Relaxed structures: C2 Ni5Ge3(100) on P4/mbm V3B2(100)

2 cells of Ni5Ge3(100) on 5 of V3B2(100), with [001] along [01-1]; the film is strained by +3.6% and −1.4% in the plane and −1.0% along its normal. The learned potential PET-MAD placed the film on the substrate, for up to three pairs of terminations. DFT then relaxed up to 6 Å on each side of the interface, with the rest of the substrate held and the rest of the film rigid, and the same atoms of each slab alone.

The interface (40 B, 36 Ge, 60 Ni and 60 V atoms), relaxed in r2SCAN+rVV10:
196
Lattice="3.0025 5.6981 0 -12.0101 5.6981 0 0 0 38.4" pbc="T T F"
V -1.501 0.887 7.181
V -10.508 6.585 7.181
V -7.506 6.585 7.181
V -4.503 6.585 7.181
V -1.501 6.585 7.181
B -9.008 5.132 7.551
B -6.005 5.132 7.551
B -3.003 5.132 7.551
B 0 5.132 7.551
B -9.008 10.83 7.551
V -6.004 2.876 7.934
V -3.001 2.876 7.934
V 0.001 2.876 7.934
V -9.006 8.574 7.934
V -6.004 8.574 7.934
B 0.001 0.696 8.728
B -9.007 6.394 8.728
B -6.005 6.394 8.728
B -3.002 6.394 8.728
B 0.001 6.394 8.728
V -7.506 4.691 9.095
V -4.503 4.691 9.095
V -1.501 4.691 9.095
V 1.502 4.691 9.095
V -7.506 10.389 9.095
V -1.5 1.856 9.884
V -10.508 7.554 9.884
V -7.505 7.554 9.884
V -4.503 7.554 9.884
V -1.5 7.554 9.884
B -6.005 3.481 10.244
B -3.002 3.481 10.244
B 0 3.481 10.244
B -9.008 9.18 10.244
B -6.005 9.18 10.244
V 0 0.006 10.918
V -9.007 5.705 10.918
V -6.005 5.705 10.918
V -3.002 5.705 10.918
V 0 5.705 10.918
B -3.002 2.221 11.525
B 0 2.221 11.525
B -9.007 7.919 11.525
B -6.005 7.919 11.525
B -3.002 7.919 11.525
V -7.506 3.864 11.907
V -4.503 3.864 11.907
V -1.501 3.864 11.907
V 1.502 3.864 11.907
V -7.506 9.562 11.907
V -1.502 1.016 12.729
V -10.502 6.713 12.728
V -7.501 6.713 12.736
V -4.504 6.716 12.741
V -1.504 6.717 12.737
B -9 5.067 13.114
B -6.002 5.066 13.122
B -3.006 5.072 13.12
B -0.005 5.074 13.113
B -9.003 10.767 13.107
V -3.006 2.864 13.742
V -0.001 2.867 13.73
V -8.998 8.556 13.737
V -6 8.552 13.745
V -6.004 2.856 13.75
B 0.006 0.644 14.363
B -8.995 6.332 14.381
B -6.003 6.33 14.398
B -3.003 6.336 14.393
B -0.004 6.339 14.382
V 1.501 4.699 14.749
V -7.502 4.684 14.768
V -4.505 4.693 14.774
V -1.508 4.701 14.759
V -7.498 10.39 14.753
V -1.505 1.863 15.524
V -10.502 7.557 15.531
V -7.495 7.544 15.569
V -4.503 7.533 15.575
V -1.498 7.548 15.575
B -0.009 3.522 15.942
B -5.997 3.511 15.979
B -3.01 3.533 15.983
B -8.993 9.225 15.961
B -6.004 9.199 15.964
V -11.979 5.707 16.542
V -8.977 5.692 16.616
V -3.02 5.701 16.634
V -0.012 5.689 16.611
V -6.009 5.697 16.654
B -9.004 7.956 17.138
B -0.003 2.249 17.162
B -2.981 2.276 17.172
B -2.987 7.936 17.193
B -6.005 7.955 17.246
V -7.514 3.794 17.539
V -4.539 3.904 17.643
V -1.492 3.897 17.599
V 1.484 3.901 17.552
V -7.473 9.594 17.589
Ni -1.477 1.137 18.008
Ni -10.486 6.932 18.078
Ni -1.453 6.955 18.148
Ni -4.503 6.924 18.211
Ni -7.513 7.043 18.205
Ni -9.005 10.966 19.011
Ni -0.067 2.774 19.173
Ni -6.335 5.207 19.193
Ge -8.878 5.248 19.276
Ge -2.832 5.489 19.281
Ge -9.07 8.541 19.441
Ge -2.772 2.289 19.506
Ni 0.275 5.347 19.643
Ni -5.805 8.394 19.712
Ge -3.457 8.616 19.907
Ni -4.385 4.048 20.277
Ni -10.52 6.829 20.486
Ni -7.496 9.966 20.644
Ni -1.713 3.998 20.708
Ni -7.735 6.968 20.719
Ni -1.681 7.281 20.679
Ge -5.437 6.311 20.981
Ge 2.379 5.412 21.176
Ge 0.434 3.209 21.276
Ni -7.97 4.446 21.528
Ni -2.087 1.479 21.671
Ni -3.326 5.745 21.759
Ni -9.365 8.7 21.832
Ge -0.832 5.738 22.299
Ge -6.684 8.621 22.348
Ge -3.524 3.436 22.371
Ge -9.36 6.339 22.416
Ni -6.776 6.249 23.002
Ni -0.911 3.384 23.11
Ni -2.341 7.653 23.116
Ni -8.28 10.562 23.068
Ge -6.709 3.852 23.55
Ge -0.726 1.013 23.67
Ge -4.431 6.321 23.795
Ge 1.569 3.45 23.888
Ni -2.391 5.176 23.949
Ni -8.396 8.025 23.949
Ni -2.86 1.887 23.954
Ni -8.865 4.736 23.954
Ni -4.444 3.726 24.653
Ni 0.052 5.139 24.674
Ni -10.449 6.575 24.653
Ni -5.953 7.988 24.674
Ni -0.045 2.684 25.374
Ni 2.509 5.128 25.379
Ni -6.05 5.533 25.374
Ni -3.496 7.977 25.379
Ge -1.463 6.837 25.496
Ge -7.468 9.686 25.496
Ge -2.182 3.568 25.599
Ge -8.187 6.417 25.599
Ni -3.545 5.463 26.221
Ni -9.55 8.312 26.221
Ni -2.147 1.211 26.286
Ni -8.152 4.06 26.286
Ge 0.504 1.071 26.904
Ge -5.501 3.919 26.904
Ge 0.786 4.532 26.869
Ge -5.219 7.381 26.869
Ni -2.325 7.299 27.558
Ni -8.33 10.148 27.558
Ni -0.945 2.93 27.719
Ni -6.95 5.779 27.719
Ge -2.524 4.939 28.28
Ge -8.529 7.788 28.28
Ge -3.071 1.706 28.424
Ge -9.076 4.555 28.424
Ni 1.545 3.34 28.658
Ni 2.012 6.049 28.692
Ni -4.46 6.189 28.658
Ni -3.993 8.898 28.692
Ni -4.46 3.595 28.961
Ni -0.309 5.043 28.961
Ni -10.466 6.444 28.961
Ni -6.314 7.892 28.961
Ni -2.041 3.358 29.971
Ni -8.046 6.207 29.971
Ni -2.141 7.035 29.963
Ni -8.146 9.884 29.963
Ge -0.078 2.167 30.092
Ge -6.083 5.016 30.092
Ge 1.695 4.673 30.667
Ni 0.441 6.68 30.693
Ge -4.31 7.522 30.667
Ni -5.564 9.529 30.693
Ni -3.736 5.175 30.804
Ni -9.741 8.024 30.804
Ge -1.345 5.221 31.204
Ge -7.35 8.07 31.204
Ge -3.925 2.873 31.297
Ge -9.93 5.722 31.297

The strained slab of C2 Ni5Ge3(100) alone (36 Ge and 60 Ni atoms), relaxed in r2SCAN+rVV10:
96
Lattice="3.0025 5.6981 0 -12.0101 5.6981 0 0 0 25.6" pbc="T T F"
Ni -0.841 3.681 6.61
Ni -6.846 6.532 6.61
Ni -2.134 7.918 6.574
Ni -8.138 10.768 6.574
Ge -2.741 2.267 6.885
Ge -8.746 5.117 6.884
Ge -2.217 5.598 6.898
Ge -8.221 8.448 6.898
Ni -0.615 1.226 7.081
Ni 1.685 3.81 7.066
Ni -6.62 4.078 7.081
Ni -4.322 6.657 7.066
Ni -4.076 4.145 7.717
Ni 0.171 5.661 7.718
Ni -10.081 6.994 7.716
Ni -5.833 8.511 7.718
Ge 0.225 2.841 8.573
Ge -5.78 5.691 8.574
Ge 2.481 5.308 8.675
Ni -1.259 7.451 8.709
Ge -3.523 8.157 8.672
Ni -7.265 10.299 8.709
Ni -1.732 4.223 8.769
Ni -7.737 7.074 8.77
Ni -1.796 1.585 9.396
Ni -7.801 4.434 9.396
Ni -3.489 5.879 9.458
Ni -9.495 8.728 9.458
Ge -3.519 3.527 10.076
Ge -0.588 5.768 10.131
Ge -9.524 6.376 10.076
Ge -6.592 8.618 10.131
Ni -0.619 3.375 10.762
Ni -6.625 6.224 10.763
Ni -2.395 7.703 10.838
Ni -8.4 10.552 10.838
Ge -0.679 1.057 11.423
Ge -6.684 3.906 11.423
Ge 1.625 3.484 11.573
Ge -4.38 6.333 11.573
Ni -2.819 1.917 11.659
Ni -8.824 4.766 11.659
Ni -2.35 5.205 11.654
Ni -8.355 8.054 11.654
Ni -4.403 3.756 12.358
Ni 0.093 5.168 12.38
Ni -10.408 6.605 12.358
Ni -5.912 8.017 12.38
Ni -0.004 2.714 13.079
Ni 2.55 5.158 13.084
Ni -6.009 5.563 13.079
Ni -3.455 8.007 13.084
Ge -1.422 6.867 13.201
Ge -7.427 9.716 13.201
Ge -2.14 3.597 13.304
Ge -8.145 6.446 13.304
Ni -3.504 5.493 13.926
Ni -9.509 8.342 13.926
Ni -2.106 1.241 13.992
Ni -8.111 4.09 13.992
Ge 0.545 1.1 14.609
Ge -5.459 3.949 14.609
Ge 0.827 4.561 14.574
Ge -5.178 7.41 14.574
Ni -2.283 7.328 15.264
Ni -8.289 10.177 15.264
Ni -0.903 2.959 15.425
Ni -6.909 5.809 15.425
Ge -2.483 4.969 15.986
Ge -8.488 7.818 15.986
Ge -3.03 1.736 16.13
Ge -9.035 4.585 16.13
Ni 1.586 3.37 16.363
Ni 2.053 6.079 16.398
Ni -4.419 6.219 16.363
Ni -3.952 8.928 16.398
Ni -4.419 3.625 16.667
Ni -0.268 5.073 16.667
Ni -10.424 6.474 16.667
Ni -6.273 7.922 16.667
Ni -2 3.387 17.676
Ni -8.005 6.236 17.676
Ni -2.1 7.064 17.669
Ni -8.105 9.913 17.669
Ge -0.037 2.197 17.797
Ge -6.042 5.046 17.797
Ge 1.737 4.703 18.372
Ni 0.483 6.71 18.399
Ge -4.268 7.552 18.372
Ni -5.522 9.559 18.399
Ni -3.695 5.205 18.51
Ni -9.7 8.054 18.51
Ge -1.304 5.251 18.909
Ge -7.309 8.1 18.909
Ge -3.884 2.903 19.002
Ge -9.889 5.752 19.002

The interface (40 B, 36 Ge, 60 Ni and 60 V atoms), relaxed in r2SCAN+rVV10:
196
Lattice="3.0025 5.6981 0 -12.0101 5.6981 0 0 0 38.4" pbc="T T F"
B -3.003 2.272 7.147
B 0 2.272 7.147
B -9.008 7.971 7.147
B -6.005 7.971 7.147
B -3.003 7.971 7.147
V -7.507 3.751 7.372
V -4.505 3.751 7.372
V -1.502 3.751 7.372
V 1.5 3.751 7.372
V -7.507 9.449 7.372
V -1.503 0.983 8.067
V -10.51 6.681 8.067
V -7.508 6.681 8.067
V -4.505 6.681 8.067
V -1.503 6.681 8.067
B -9.007 5.019 8.488
B -6.004 5.019 8.488
B -3.002 5.019 8.488
B 0.001 5.019 8.488
B -9.007 10.716 8.488
V -3.002 2.848 9.181
V 0 2.848 9.181
V -9.007 8.546 9.181
V -6.005 8.546 9.181
V -3.002 8.546 9.181
B -0.001 0.637 9.716
B -9.008 6.335 9.716
B -6.006 6.335 9.716
B -3.003 6.335 9.716
B -0.001 6.335 9.716
V -7.506 4.699 10.164
V -4.503 4.699 10.164
V -1.501 4.699 10.164
V 1.502 4.699 10.164
V -7.506 10.397 10.164
V -1.501 1.827 10.961
V -10.509 7.525 10.961
V -7.506 7.525 10.961
V -4.504 7.525 10.961
V -1.501 7.525 10.961
B -6.005 3.487 11.351
B -3.002 3.487 11.351
B 0 3.487 11.351
B -9.007 9.185 11.351
B -6.005 9.185 11.351
V 0 0.005 11.97
V -9.007 5.702 11.97
V -6.005 5.702 11.97
V -3.002 5.702 11.97
V 0 5.703 11.97
B -3.004 2.216 12.605
B 0.001 2.221 12.61
B -9.004 7.915 12.607
B -6.001 7.913 12.613
B -3.005 7.915 12.617
V -7.502 3.861 12.99
V -4.504 3.863 12.995
V -1.502 3.866 12.989
V 1.503 3.864 12.984
V -7.503 9.563 12.982
V -1.496 1.013 13.783
V -10.505 6.718 13.795
V -7.501 6.71 13.797
V -4.505 6.706 13.814
V -1.505 6.709 13.792
B -9.001 5.054 14.175
B -6 5.054 14.204
B -3.006 5.059 14.192
B 0.004 5.06 14.175
B -9.007 10.764 14.171
V -3.001 2.833 14.815
V 0.01 2.844 14.831
V -9.005 8.544 14.82
V -6.005 8.518 14.832
V -3.005 8.522 14.852
B 0.009 0.637 15.447
B -9.002 6.339 15.426
B 0.004 6.329 15.434
B -6.007 6.313 15.499
B -3.003 6.324 15.476
V -7.509 4.697 15.825
V -1.485 4.712 15.824
V 1.504 4.714 15.797
V -7.508 10.409 15.784
V -4.5 4.685 15.852
V -1.501 1.829 16.538
V -7.516 7.511 16.606
V -1.479 7.524 16.582
V -10.504 7.545 16.655
V -4.514 7.476 16.655
B -6.033 9.235 16.945
B -5.994 3.485 17.017
B -2.954 3.514 16.981
B -8.978 9.21 16.965
B -0.006 3.515 17.057
V -9.078 5.761 17.568
V 0.046 5.775 17.634
V -0.05 0.064 17.682
V -2.951 5.661 17.682
V -5.992 5.627 17.791
Ni -7.521 3.754 18.263
Ni 1.624 3.877 18.317
Ni -7.548 9.662 18.306
Ni -4.5 3.737 18.412
Ni -0.115 2.229 18.712
Ge -6.201 7.835 18.835
Ge -2.538 2.454 18.921
Ni -1.544 6.909 19.078
Ni -8.714 7.686 19.171
Ni -4.071 7.01 19.352
Ni -10.612 6.127 19.534
Ge -0.196 4.527 19.749
Ge -8.375 5.261 19.847
Ni 1.676 6.096 19.839
Ni -2.557 4.869 20.046
Ni -6.57 3.836 20.52
Ge -8.833 10.016 20.477
Ni -6.681 6.498 20.66
Ge -4.733 5.189 20.753
Ni -6.669 9.147 20.765
Ni -1.233 2.788 20.887
Ge 1.138 2.199 20.977
Ge -2.539 7.516 21.108
Ni -0.527 6.284 21.215
Ni -3.636 3.218 21.662
Ni 1.212 4.465 21.782
Ni -9.391 6.118 21.757
Ni -4.773 7.51 21.802
Ge -1.682 1.11 22.437
Ge -7.978 4.067 22.433
Ge -1.691 4.585 22.436
Ge -7.646 7.569 22.443
Ni -6.002 5.522 22.933
Ni -7.688 9.901 22.958
Ni 0.005 2.741 23.127
Ni -1.581 7.053 23.199
Ge -4.639 3.707 23.731
Ge -10.651 6.53 23.708
Ge 2.095 4.082 23.896
Ge -3.924 6.932 23.877
Ni -2.485 2.816 23.979
Ni 0.048 5.225 23.974
Ni -8.491 5.665 23.979
Ni -5.957 8.074 23.974
Ni -0.901 0.976 24.677
Ni -6.907 3.825 24.677
Ni -2.395 5.262 24.699
Ni -8.4 8.111 24.699
Ni 1.153 2.423 25.403
Ni -4.852 5.272 25.403
Ni -2.298 7.717 25.398
Ni -8.303 10.566 25.398
Ge -0.88 3.564 25.52
Ge -6.885 6.413 25.52
Ge -0.161 6.833 25.624
Ge -6.167 9.682 25.624
Ni 1.202 4.937 26.245
Ni -4.803 7.786 26.245
Ni -3.198 3.491 26.311
Ni -9.203 6.34 26.311
Ge 0.155 0.783 26.928
Ge -5.85 3.632 26.928
Ge -3.129 5.869 26.893
Ge -9.134 8.718 26.893
Ni -0.018 3.102 27.583
Ni -6.023 5.951 27.583
Ni -1.398 7.471 27.744
Ni -7.403 10.32 27.744
Ge 0.181 5.462 28.305
Ge -5.824 8.311 28.305
Ge -2.274 2.996 28.449
Ge -8.279 5.845 28.449
Ni 2.117 4.211 28.682
Ni -4.355 4.351 28.717
Ni -3.888 7.06 28.682
Ni -10.36 7.2 28.717
Ni -0.885 1.107 28.986
Ni -6.89 3.956 28.986
Ni -2.034 5.357 28.986
Ni -8.039 8.206 28.986
Ni -0.202 3.366 29.988
Ni -6.207 6.215 29.988
Ni -0.302 7.043 29.995
Ni -6.307 9.892 29.995
Ge -5.268 2.536 30.116
Ge -11.273 5.385 30.116
Ni -2.784 3.721 30.718
Ge -4.038 5.727 30.692
Ni -8.79 6.57 30.718
Ge -10.044 8.576 30.692
Ni 1.393 5.225 30.829
Ni -4.612 8.075 30.829
Ge -0.998 5.18 31.228
Ge -7.003 8.028 31.228
Ge -1.421 1.829 31.321
Ge -7.426 4.678 31.321

The interface (40 B, 36 Ge, 60 Ni and 60 V atoms), relaxed in r2SCAN+rVV10:
196
Lattice="3.0025 5.6981 0 -12.0101 5.6981 0 0 0 38.4" pbc="T T F"
V 0.001 0.188 7.116
V -9.007 5.886 7.116
V -6.004 5.886 7.116
V -3.002 5.886 7.116
V 0.001 5.886 7.116
B -3.004 2.226 7.805
B -0.002 2.226 7.805
B -9.009 7.924 7.805
B -6.007 7.924 7.805
B -3.004 7.924 7.805
V -7.507 3.823 8.086
V -4.505 3.823 8.086
V -1.503 3.823 8.086
V 1.5 3.823 8.086
V -7.508 9.521 8.086
V -1.502 0.963 8.848
V -10.509 6.661 8.848
V -7.507 6.661 8.848
V -4.504 6.661 8.848
V -1.502 6.661 8.848
B -9.008 5.029 9.216
B -6.006 5.029 9.216
B -3.003 5.029 9.216
B -0.001 5.029 9.216
B -9.008 10.727 9.216
V -6.005 2.857 9.898
V -3.002 2.857 9.898
V 0 2.857 9.898
V -9.008 8.555 9.898
V -6.005 8.555 9.898
B 0 0.626 10.517
B -9.008 6.324 10.517
B -6.005 6.324 10.517
B -3.003 6.324 10.517
B 0 6.324 10.517
V -7.506 4.685 10.908
V -4.503 4.685 10.908
V -1.501 4.685 10.908
V 1.502 4.685 10.908
V -7.506 10.383 10.908
V -1.501 1.834 11.72
V -10.509 7.532 11.72
V -7.506 7.532 11.72
V -4.504 7.532 11.72
V -1.501 7.532 11.72
B -6.006 3.483 12.096
B -3.003 3.483 12.096
B -0.001 3.484 12.096
B -9.008 9.182 12.096
B -6.006 9.182 12.096
V -9.006 5.693 12.728
V -6.005 5.689 12.738
V -3.007 5.694 12.741
V -0.003 5.695 12.729
V -9.007 11.392 12.725
B -3.011 2.217 13.364
B -0.001 2.22 13.353
B -9.006 7.917 13.353
B -6.002 7.913 13.359
B -3.008 7.917 13.377
V -1.508 3.87 13.747
V 1.504 3.872 13.739
V -7.499 9.57 13.743
V -7.512 3.866 13.755
V -4.511 3.865 13.759
V -1.503 1.016 14.545
V -10.505 6.716 14.538
V -7.506 6.713 14.544
V -4.512 6.707 14.574
V -1.511 6.705 14.57
B -9.013 5.067 14.944
B -0.005 5.071 14.928
B -8.989 10.773 14.927
B -6.023 5.053 14.964
B -3.007 5.062 14.96
V -3.004 2.837 15.59
V 0.008 2.843 15.56
V -8.998 8.546 15.564
V -6.021 8.532 15.576
V -3.023 8.536 15.633
B 0.001 0.648 16.189
B -6.021 6.329 16.219
B 0.001 6.346 16.209
B -9.005 6.353 16.166
B -3.018 6.329 16.253
V -1.49 4.663 16.549
V 1.524 4.704 16.488
V -7.551 4.72 16.581
V -4.519 4.664 16.556
V -7.503 10.421 16.569
V -1.463 1.855 17.364
V -10.496 7.489 17.367
V -4.552 7.52 17.419
V -1.514 7.51 17.387
V -7.514 7.558 17.36
B -3.052 3.47 17.745
B 0.115 3.489 17.68
B -6.027 9.135 17.694
B -9.067 9.227 17.663
B -6.008 3.485 17.851
Ni 0.157 5.61 18.236
Ni -3.075 5.58 18.334
Ni 2.916 5.643 18.335
Ni -5.946 5.661 18.302
Ni -7.601 3.936 18.966
Ge -1.418 3.945 19.137
Ni -4.49 3.728 19.174
Ge -7.471 9.748 19.198
Ni -9.253 8.168 19.312
Ni 0.161 2.278 19.396
Ge -8.004 6.173 19.473
Ni -3.333 7.712 19.507
Ni -2.388 1.908 19.706
Ni -6.08 7.752 19.727
Ge -1.395 6.634 19.833
Ni -10.443 6.204 20.23
Ge -4.641 5.911 20.45
Ni 0.278 5.041 20.611
Ge -0.756 0.602 20.878
Ni -2.648 4.806 20.89
Ni -8.906 4.382 20.979
Ge 1.484 3.055 21.184
Ge -6.681 3.549 21.189
Ni -8.453 7.389 21.419
Ni -8.485 10.02 21.637
Ni -0.93 2.978 21.698
Ni -6.593 5.849 21.75
Ni -2.403 7.338 21.82
Ge -3.508 3.037 22.298
Ge -6.58 8.234 22.366
Ge -0.965 5.293 22.532
Ge -9.757 5.865 22.557
Ni -1.998 1.082 22.984
Ni -3.69 5.436 23.023
Ni -7.926 4.066 23.217
Ni -9.593 8.343 23.257
Ge 2.388 4.978 23.725
Ge -3.628 7.794 23.763
Ge 0.071 2.502 23.851
Ge -5.893 5.374 23.916
Ni -1.939 3.652 24.003
Ni -7.944 6.501 24.003
Ni -1.469 6.941 24.008
Ni -7.474 9.79 24.008
Ni -4.381 3.689 24.728
Ni 0.114 5.101 24.707
Ni -10.386 6.538 24.728
Ni -5.891 7.95 24.707
Ni -0.833 0.85 25.433
Ni 1.721 3.295 25.428
Ni -6.838 3.699 25.433
Ni -4.284 6.144 25.428
Ge -2.866 1.991 25.55
Ge -8.872 4.84 25.55
Ge -2.148 5.26 25.653
Ge -8.153 8.109 25.653
Ni -0.784 3.364 26.275
Ni -6.789 6.213 26.275
Ni -2.182 7.616 26.341
Ni -8.187 10.465 26.341
Ge -5.116 4.296 26.923
Ge -11.121 7.145 26.923
Ge 1.171 4.908 26.958
Ge -4.834 7.757 26.958
Ni -2.005 1.529 27.613
Ni -8.01 4.378 27.613
Ni -3.385 5.898 27.773
Ni -9.39 8.747 27.773
Ge -1.806 3.889 28.335
Ge -7.811 6.738 28.335
Ge -1.258 7.121 28.479
Ge -7.263 9.97 28.479
Ni 0.13 2.638 28.712
Ni -5.875 5.487 28.712
Ni 2.666 5.627 28.747
Ni -3.339 8.476 28.747
Ni -4.02 3.784 29.016
Ni 0.131 5.232 29.016
Ni -10.025 6.633 29.016
Ni -5.874 8.081 29.016
Ni -2.189 1.793 30.018
Ni -8.194 4.642 30.018
Ni -2.289 5.47 30.025
Ni -8.294 8.319 30.025
Ge 1.753 3.812 30.146
Ge -4.252 6.661 30.146
Ge -0.02 1.305 30.721
Ge -6.025 4.154 30.721
Ni -1.768 7.846 30.748
Ni -7.774 10.695 30.748
Ni -0.593 3.652 30.858
Ni -6.599 6.501 30.858
Ge -2.984 3.606 31.258
Ge -8.989 6.455 31.258
Ge -0.405 5.954 31.351
Ge -6.41 8.803 31.351
